Relaxed surfaces of Zr2AlCo3 (P63/mmc)

Miller indices refer to the conventional cell with roughly a = 5.0 Å, c = 8.1 Å. A slab's termination, or an adsorbate's site, needn't be the most stable one. Unless it was free, the lattice is the bulk crystal's, which may come from another functional.

A (10-12) slab (8 Al, 24 Co and 16 Zr atoms, net moment 16.1 μB), relaxed in r2SCAN:
48
Lattice="4.979 0 0 0 11.8835 0 0 0 26.4921" pbc="T T F"
Zr 0 2.802 7.802
Co 1.208 11.486 8.246
Co 3.771 11.486 8.246
Zr 2.489 8.91 8.353
Co 0 5.051 8.637
Al 0 7.378 8.567
Al 2.489 1.628 8.823
Zr 2.489 5.629 9.143
Co 0 9.771 9.288
Co 1.224 3.351 9.898
Co 3.755 3.351 9.898
Zr 0 0.859 10.225
Zr 2.489 10.961 10.518
Co 1.292 8.213 10.703
Co 3.687 8.213 10.703
Zr 0 5.638 11.067
Co 2.489 1.73 11.364
Al 2.489 4.227 11.763
Al 0 10.112 11.82
Co 2.489 6.705 12.124
Zr 0 2.812 12.402
Co 1.284 0.086 12.8
Co 3.695 0.086 12.8
Zr 2.489 9.399 13.226
Zr 0 7.556 13.267
Co 1.205 4.987 13.692
Co 3.774 4.987 13.692
Zr 2.489 2.26 14.09
Co 0 10.251 14.368
Al 0 0.845 14.729
Al 2.489 6.844 14.672
Co 0 3.342 15.128
Zr 2.489 11.318 15.425
Co 1.198 8.743 15.789
Co 3.781 8.743 15.789
Zr 0 5.995 15.974
Zr 2.489 4.214 16.268
Co 1.265 1.721 16.594
Co 3.714 1.721 16.594
Co 2.489 7.185 17.204
Zr 0 11.327 17.349
Al 0 3.444 17.669
Co 2.489 0.021 17.855
Al 2.489 9.578 17.925
Zr 0 8.046 18.139
Co 1.282 5.47 18.246
Co 3.697 5.47 18.246
Zr 2.489 2.27 18.69

A (10-11) slab (12 Al, 36 Co and 24 Zr atoms, net moment 13.7 μB), relaxed in r2SCAN:
72
Lattice="4.979 0 0 0 17.9615 0 0 0 26.671" pbc="T T F"
Al 0 3.381 7.483
Zr 2.489 7.549 8.038
Zr 0 16.728 7.999
Co 2.489 10.125 8.146
Co 0 1.175 8.151
Zr 2.489 1.92 8.525
Zr 0 10.666 8.622
Co 1.294 4.586 9.105
Co 3.685 4.586 9.105
Al 2.489 15.677 9.343
Al 0 6.649 9.356
Co 1.242 13.439 9.359
Co 3.737 13.439 9.359
Co 1.252 8.661 9.836
Co 3.727 8.661 9.836
Co 1.246 17.734 9.819
Co 3.733 17.734 9.819
Zr 0 2.28 10.369
Zr 2.489 11.102 10.428
Zr 2.489 6.31 10.846
Zr 0 15.381 10.819
Co 2.489 3.548 11.004
Co 0 12.418 11.026
Al 2.489 1.119 11.396
Al 0 9.972 11.46
Co 0 7.528 11.732
Co 2.489 16.581 11.726
Zr 0 4.835 11.833
Zr 2.489 13.805 11.801
Zr 0 17.868 12.389
Zr 2.489 8.766 12.454
Co 1.2 2.427 13.012
Co 3.779 2.427 13.012
Co 1.302 11.368 13.032
Co 3.677 11.368 13.032
Al 2.489 4.485 13.335
Al 0 13.466 13.335
Co 1.302 15.564 13.639
Co 3.677 15.564 13.639
Co 1.2 6.543 13.659
Co 3.779 6.543 13.659
Zr 2.489 0.204 14.217
Zr 0 9.063 14.282
Zr 0 4.135 14.838
Co 0 1.442 14.939
Co 2.489 10.351 14.945
Zr 2.489 13.127 14.87
Al 0 16.96 15.211
Al 2.489 7.851 15.275
Co 0 14.514 15.645
Co 2.489 5.422 15.667
Zr 2.489 2.66 15.825
Zr 0 11.551 15.852
Zr 2.489 15.83 16.243
Zr 0 6.691 16.302
Co 1.252 0.309 16.835
Co 3.727 0.309 16.835
Co 1.246 9.198 16.852
Co 3.733 9.198 16.852
Al 0 2.321 17.315
Al 2.489 11.255 17.328
Co 1.242 13.492 17.312
Co 3.737 13.492 17.312
Co 1.294 4.384 17.566
Co 3.685 4.384 17.566
Zr 0 16.265 18.049
Zr 2.489 7.05 18.146
Co 0 7.796 18.52
Co 2.489 16.807 18.525
Zr 2.489 1.421 18.633
Zr 0 10.204 18.672
Al 0 5.589 19.188

A (0001) slab (4 Al, 12 Co and 8 Zr atoms, net moment 4.1 μB), relaxed in r2SCAN with the first 8 atoms held:
24
Lattice="4.979 0 0 2.4895 4.4931 0 0 0 29.078" pbc="T T F"
Al 0 0 11.858
Zr 2.489 1.498 12.328
Co 4.979 1.521 13.802
Co 3.768 3.72 13.802
Co 6.19 3.72 13.802
Zr 2.489 1.498 15.276
Al 0 0 15.746
Zr 4.979 2.995 16.216
Zr 2.489 1.478 7.718
Al 2.489 4.447 7.836
Zr 4.979 2.972 8.598
Co 1.256 0.748 9.882
Co 3.723 0.748 9.882
Co 2.489 2.97 9.907
Zr 4.979 2.993 11.436
Co 1.314 0.718 17.709
Co 3.665 0.718 17.709
Co 2.489 2.904 17.674
Zr 4.979 2.861 19.157
Al 2.489 4.387 19.592
Zr 2.489 1.384 20.353
Co 4.979 1.441 21.433
Co 3.816 3.662 21.477
Co 6.142 3.662 21.477

A (10-10) slab (6 Al, 18 Co and 12 Zr atoms, net moment 6.5 μB), relaxed in r2SCAN:
36
Lattice="4.979 0 0 0 7.776 0 0 0 27.0289" pbc="T T F"
Zr 0 4.314 7.528
Co 2.489 5.832 7.48
Zr 0 7.35 7.528
Co 1.135 1.944 8.417
Co 3.844 1.944 8.417
Al 2.489 3.899 9.014
Al 2.489 7.765 9.014
Co 1.168 5.832 9.748
Co 3.811 5.832 9.748
Zr 0 0.463 10.53
Zr 0 3.425 10.53
Co 2.489 1.944 10.602
Zr 2.489 4.364 12.008
Co 0 5.832 11.975
Zr 2.489 7.3 12.008
Co 1.292 1.944 12.779
Co 3.687 1.944 12.779
Al 0 0 13.514
Al 0 3.888 13.514
Co 1.292 5.832 14.25
Co 3.687 5.832 14.25
Zr 2.489 0.476 15.021
Zr 2.489 3.412 15.021
Co 0 1.944 15.054
Co 2.489 5.832 16.427
Zr 0 4.351 16.499
Zr 0 7.313 16.499
Co 1.168 1.944 17.281
Co 3.811 1.944 17.281
Al 2.489 0.011 18.015
Al 2.489 3.877 18.015
Co 1.135 5.832 18.612
Co 3.844 5.832 18.612
Zr 0 0.426 19.5
Co 2.489 1.944 19.549
Zr 0 3.462 19.5

A (11-22) slab (10 Al, 30 Co and 20 Zr atoms, net moment 16.5 μB), relaxed in r2SCAN:
60
Lattice="8.7158 0 0 -0.183 9.3176 0 0 0 25.7162" pbc="T T F"
Co 2.907 9.235 7.935
Zr 7.509 1.047 8.27
Zr 5.828 6.152 8.419
Al 4.61 1.834 8.45
Al -0.002 6.417 8.52
Co 0.766 8.784 8.589
Co 3.638 4.152 8.672
Co 5.131 8.78 8.673
Zr 1.694 2.168 8.755
Co 8.031 4.018 8.776
Zr 2.873 6.801 8.842
Co 6.021 3.41 9.636
Co 7.248 8.067 9.604
Zr 3.138 0.002 10.481
Zr 1.52 4.648 10.464
Co 8.124 2.698 10.623
Al 0.234 0.375 10.698
Co 3.75 2.674 10.727
Al 4.46 5.056 10.724
Co 0.776 7.295 10.704
Co 5.155 7.348 10.694
Zr 6.038 0.801 10.931
Zr 7.336 5.514 11.031
Co 1.7 2.057 11.736
Co 2.94 6.68 11.786
Zr 5.984 3.253 12.605
Zr 7.359 7.974 12.624
Co 8.199 1.308 12.848
Co 3.864 1.36 12.843
Al 0.183 3.661 12.858
Co 0.883 6.015 12.868
Co 5.218 5.963 12.873
Al 4.449 8.32 12.858
Zr 3.098 4.069 13.111
Zr 1.539 8.666 13.093
Co 6.142 0.642 13.93
Co 7.382 5.265 13.98
Zr 1.746 1.808 14.685
Zr 3.044 6.522 14.785
Co 8.306 0.028 15.012
Al 4.622 2.267 14.992
Co 5.331 4.649 14.989
Al 0.132 6.947 15.018
Co 3.744 9.292 15.023
Co 0.958 4.624 15.093
Zr 5.943 7.321 15.235
Zr 7.561 2.675 15.252
Co 3.06 3.913 16.08
Co 1.65 8.573 16.112
Zr 6.208 0.522 16.874
Co 1.051 3.304 16.94
Co 5.444 3.171 17.044
Zr 7.388 5.155 16.962
Co 3.768 7.86 17.044
Co 8.133 7.856 17.127
Al 0.368 0.906 17.197
Zr 3.254 1.171 17.298
Al 4.472 5.488 17.266
Zr 1.572 6.275 17.447
Co 5.991 7.406 17.781

A (20-23) slab (14 Al, 42 Co and 28 Zr atoms, net moment 21 μB), relaxed in r2SCAN with the first 33 atoms held:
84
Lattice="4.979 0 0 2.4895 20.5804 0 0 0 27.3149" pbc="T T F"
Co 2.489 3.406 11.363
Al 2.489 5.871 11.487
Co 2.489 8.337 11.61
Co 3.768 18.596 11.647
Co 6.19 18.596 11.647
Zr 2.489 11.126 12.078
Zr 4.979 4.535 12.311
Al 2.489 20.571 12.335
Zr 2.489 16.027 12.36
Zr 4.979 9.436 12.593
Co 1.278 1.966 13.024
Co 3.701 1.966 13.024
Co 4.979 12.225 13.061
Al 4.979 14.69 13.184
Co 1.211 6.834 13.344
Co 3.768 6.834 13.344
Co 4.979 17.156 13.308
Zr 4.979 19.945 13.776
Al 2.489 8.809 14.033
Zr 2.489 13.354 14.009
Zr 2.489 4.265 14.057
Zr 2.489 18.255 14.291
Co 3.768 10.785 14.722
Co 6.19 10.785 14.722
Co 4.979 0.463 14.758
Al 4.979 2.929 14.882
Co 4.979 5.394 15.006
Co 3.701 15.653 15.042
Co 6.257 15.653 15.042
Zr 4.979 8.183 15.473
Zr 2.489 1.592 15.706
Al 4.979 17.628 15.731
Zr 4.979 13.084 15.755
Zr 4.979 4.324 7.706
Al 4.979 8.969 7.986
Co 4.979 11.441 8.291
Co 4.979 6.656 8.352
Co 1.241 0.857 8.595
Co 3.738 0.857 8.595
Al 2.489 3.023 8.825
Zr 2.489 7.275 8.834
Zr 2.489 11.906 9.005
Zr 4.979 13.972 8.967
Zr 4.979 18.991 9.064
Co 1.235 4.907 9.701
Co 3.744 4.907 9.701
Al 2.489 17.466 9.688
Co 2.489 15.068 9.757
Co 1.283 9.675 9.943
Co 3.696 9.675 9.943
Co 2.489 19.946 9.904
Zr 4.979 2.448 10.27
Zr 4.979 7.213 10.722
Al 4.979 11.675 10.682
Zr 4.979 16.306 10.701
Zr 2.489 0.724 10.94
Co 3.671 13.639 11.326
Co 6.287 13.639 11.326
Zr 2.489 6.47 16.022
Co 2.489 9.332 16.517
Al 2.489 11.795 16.531
Co 3.671 19.684 16.5
Co 6.287 19.684 16.5
Co 1.266 4.027 16.634
Co 3.712 4.027 16.634
Co 2.489 14.244 16.755
Zr 2.489 16.887 17.145
Zr 4.979 10.457 17.312
Al 4.979 5.889 17.494
Zr 4.979 1.86 17.641
Zr 4.979 15.194 17.89
Co 1.275 7.986 17.986
Co 3.704 7.986 17.986
Co 2.489 2.499 18.08
Co 4.979 18.323 18.129
Al 2.489 0.21 18.425
Co 3.82 12.691 18.375
Co 6.138 12.691 18.375
Zr 2.489 4.849 18.643
Zr 2.489 19.338 18.879
Zr 2.489 10.567 19.056
Al 2.489 14.585 19.246
Co 3.725 16.865 19.468
Co 6.233 16.865 19.468

A (10-13) slab (10 Al, 30 Co and 20 Zr atoms, net moment 16.8 μB), relaxed in r2SCAN with the first 19 atoms held:
60
Lattice="4.979 0 0 2.4895 15.5613 0 0 0 26.027" pbc="T T F"
Co 3.701 13.311 11.043
Co 6.257 13.311 11.043
Zr 2.489 0.41 11.209
Co 4.979 4.232 11.791
Al 2.489 7.778 11.99
Co 4.979 11.323 12.189
Zr 2.489 15.145 12.771
Co 1.278 2.244 12.938
Co 3.701 2.244 12.938
Zr 2.489 4.949 13.08
Zr 4.979 6.714 13.146
Al 4.979 13.612 13.113
Co 3.768 9.419 13.288
Co 6.19 9.419 13.288
Zr 2.489 12.079 13.455
Co 2.489 0.34 14.037
Al 4.979 3.886 14.236
Co 2.489 7.431 14.435
Zr 4.979 11.253 15.016
Al 4.979 0.102 7.458
Co 2.489 3.303 7.971
Al 2.489 5.641 8.406
Zr 4.979 7.205 8.391
Zr 4.979 14.699 8.58
Zr 4.979 3.946 8.739
Co 3.696 9.786 8.739
Co 6.262 9.786 8.739
Zr 2.489 12.893 8.664
Co 1.336 1.473 8.887
Co 3.643 1.473 8.887
Co 2.489 7.902 9.473
Al 4.979 11.741 9.628
Co 2.489 15.131 9.914
Zr 2.489 3.545 10.538
Co 1.181 6.106 10.576
Co 3.798 6.106 10.576
Al 4.979 1.937 10.87
Zr 4.979 8.884 10.874
Zr 2.489 10.705 10.899
Co 3.721 13.903 15.222
Co 6.237 13.903 15.222
Zr 4.979 0.986 15.323
Al 2.489 9.726 15.313
Zr 2.489 2.8 15.359
Co 1.302 5.561 15.646
Co 3.677 5.561 15.646
Zr 4.979 8.132 15.662
Co 2.489 12.119 16.391
Al 4.979 15.51 16.602
Co 4.979 3.774 16.752
Co 3.756 10.283 17.317
Co 6.202 10.283 17.317
Zr 2.489 7.691 17.448
Co 1.206 1.897 17.491
Co 3.773 1.897 17.491
Zr 2.489 14.416 17.537
Zr 4.979 12.574 17.681
Zr 2.489 4.473 17.833
Al 4.979 6.06 17.809
Co 4.979 8.426 18.173

A (11-23) slab (12 Al, 36 Co and 24 Zr atoms, net moment 14.5 μB), relaxed in r2SCAN with the first 29 atoms held:
72
Lattice="8.7158 0 0 4.0834 10.9434 0 0 0 25.931" pbc="T T F"
Zr 2.906 5.859 11.008
Co 5.943 2.335 11.136
Co 5.051 7.795 11.148
Co 9.413 7.837 11.106
Zr 7.172 9.76 11.259
Al 4.266 10.094 11.589
Zr 10.077 10.429 11.919
Co 8.115 1.449 12.031
Co 7.222 6.909 12.043
Co 3.753 1.408 12.072
Zr 1.544 3.386 12.17
Al 4.449 3.719 12.501
Zr 7.355 4.053 12.832
Co 5.146 6.031 12.93
Co 1.677 0.529 12.96
Co 9.5 5.989 12.971
Zr 11.622 7.954 13.083
Al 8.716 8.288 13.413
Zr 5.81 8.623 13.743
Co 2.955 5.103 13.866
Co 12.285 10.545 13.896
Co 7.932 10.587 13.855
Zr 5.993 1.58 13.994
Al 8.899 1.913 14.325
Zr 3.089 2.247 14.656
Co 5.234 4.183 14.795
Co 9.596 4.225 14.754
Co 10.21 9.667 14.783
Zr 7.355 6.148 14.907
Co 0.912 0.535 7.792
Zr 2.877 2.774 7.82
Al 8.71 2.781 7.933
Co 7.935 5.094 8.527
Zr 10.14 6.859 8.531
Zr 5.943 3.224 8.56
Co 3.692 5.073 8.632
Co 6.94 10.412 8.689
Al 4.289 7.373 8.782
Zr 7.246 7.675 9.118
Zr 7.403 0.325 9.271
Co 10.199 4.162 9.326
Co 4.937 9.601 9.342
Co 9.175 9.5 9.387
Al 4.504 0.952 9.659
Zr 1.531 1.333 10.119
Co 3.686 3.196 10.203
Co 11.457 8.657 10.21
Co 7.974 3.174 10.274
Zr 5.813 5.36 10.432
Al 8.734 5.533 10.708
Al 4.426 6.463 15.228
Zr 10.229 6.731 15.493
Co 7.384 3.342 15.705
Co 3.644 8.819 15.682
Co 8.04 8.81 15.714
Zr 5.798 10.654 15.826
Al 4.673 0.124 16.237
Co 5.327 2.54 16.546
Co 0.997 2.475 16.596
Co 5.862 7.856 16.598
Zr 7.601 0.807 16.673
Zr 3.001 4.359 16.835
Co 3.163 1.751 17.206
Al 8.792 4.6 17.208
Co 8.068 6.88 17.289
Zr 5.925 5.266 17.441
Zr 10.37 8.931 17.404
Co 3.72 6.971 17.489
Al 4.413 9.303 18.009
Co 1.221 0.723 18.081
Co 10.282 6.459 18.053
Zr 7.297 9.094 18.102

A (11-21) slab (10 Al, 30 Co and 20 Zr atoms, net moment 11.5 μB), relaxed in r2SCAN with the first 21 atoms held:
60
Lattice="8.7158 0 0 4.2664 8.1887 0 0 0 27.1709" pbc="T T F"
Zr 3.089 1.637 11.599
Al 8.899 2.083 11.746
Zr 5.993 2.53 11.893
Co 9.596 8.035 12.319
Co 10.393 3.928 12.359
Co 5.234 8.017 12.375
Zr 5.993 5.329 12.817
Al 8.899 5.775 12.965
Zr 11.805 6.221 13.113
Co 3.848 3.533 13.555
Co 8.202 3.515 13.61
Co 7.405 7.622 13.571
Zr 7.538 0.832 14.037
Al 4.632 1.279 14.183
Zr 1.727 1.725 14.33
Co 6.126 3.123 14.796
Co 5.329 7.231 14.756
Co 9.683 7.213 14.812
Zr 10.443 4.525 15.254
Al 4.632 4.971 15.402
Zr 7.538 5.417 15.55
Co 0.697 1.108 7.746
Zr 5.866 6.363 8.09
Al 8.708 7.372 8.154
Zr 11.778 7.826 8.395
Co 2.866 0.916 8.933
Co 8.141 5.142 8.879
Co 3.594 5.196 8.86
Zr 7.398 2.628 9.192
Al 4.454 2.845 9.179
Zr 10.338 3.321 9.346
Co 0.852 0.577 9.947
Co 5.295 0.633 9.861
Co 5.895 4.673 9.959
Zr 10.278 6.139 10.404
Al 4.467 6.549 10.601
Zr 7.331 7.015 10.698
Co 7.396 0.224 11.158
Co 3.726 4.25 11.198
Co 8.11 4.302 11.151
Co 3.919 2.757 15.997
Co 8.272 2.796 15.965
Co 11.806 6.8 16.067
Zr 3.206 0.078 16.464
Al 0.324 0.518 16.554
Zr 6.132 0.959 16.715
Co 1.747 2.388 17.161
Co 9.788 6.423 17.274
Co 5.318 6.477 17.283
Zr 6.168 3.769 17.72
Al 9.008 4.17 17.952
Zr 3.22 4.321 18.006
Co 7.48 6.205 18.127
Co 3.995 1.907 18.29
Co 8.211 1.868 18.34
Zr 11.948 7.443 18.745
Al 8.908 7.912 19.041
Zr 1.757 0.858 19.105
Co 6.15 1.655 19.239
Co 5.369 5.868 19.417

A (20-21) slab (10 Al, 30 Co and 20 Zr atoms, net moment 12.7 μB), relaxed in r2SCAN with the first 23 atoms held:
60
Lattice="4.979 0 0 2.4895 16.1881 0 0 0 25.4332" pbc="T T F"
Al 2.489 9.959 10.967
Zr 4.979 6.259 11.458
Zr 2.489 2.109 11.817
Co 3.768 15.776 11.843
Co 6.19 15.776 11.843
Co 2.489 7.669 11.889
Al 2.489 13.694 12.047
Co 4.979 3.531 12.204
Co 3.768 11.612 12.25
Co 6.19 11.612 12.25
Zr 4.979 9.091 12.277
Zr 2.489 4.941 12.635
Al 4.979 1.241 13.126
Zr 4.979 13.73 13.617
Co 1.278 7.059 14.001
Co 3.701 7.059 14.001
Zr 2.489 9.579 13.975
Co 2.489 15.139 14.048
Al 4.979 4.976 14.205
Zr 2.489 0.374 14.435
Co 1.278 2.894 14.408
Co 3.701 2.894 14.408
Co 4.979 11.002 14.362
Al 4.979 14.587 7.567
Co 4.979 9.433 7.707
Co 1.178 0.613 7.838
Co 3.801 0.613 7.838
Zr 4.979 3.567 7.813
Co 2.489 4.863 7.894
Zr 2.489 9.634 8.046
Co 3.754 12.365 8.051
Co 6.204 12.365 8.051
Zr 4.979 6.701 8.233
Al 2.489 2.508 8.808
Zr 2.489 14.778 9.036
Co 2.489 0.059 9.711
Co 3.781 8.284 9.814
Co 6.177 8.284 9.814
Zr 4.979 10.769 9.761
Al 2.489 6.261 9.859
Co 2.489 12.205 9.98
Zr 4.979 1.513 10.127
Co 1.22 4.159 10.122
Co 3.759 4.159 10.122
Zr 4.979 13.695 10.509
Zr 2.489 12.386 14.873
Al 4.979 8.679 15.351
Zr 2.489 5.114 15.708
Co 3.758 14.572 16.04
Co 6.2 14.572 16.04
Zr 4.979 0.677 16.199
Co 4.979 6.321 16.216
Co 3.619 10.454 16.441
Co 6.339 10.454 16.441
Al 4.979 12.497 16.44
Co 2.489 2.226 16.486
Zr 4.979 3.588 16.748
Zr 2.489 7.991 16.686
Al 4.979 16.135 17.447
Zr 2.489 13.55 17.729
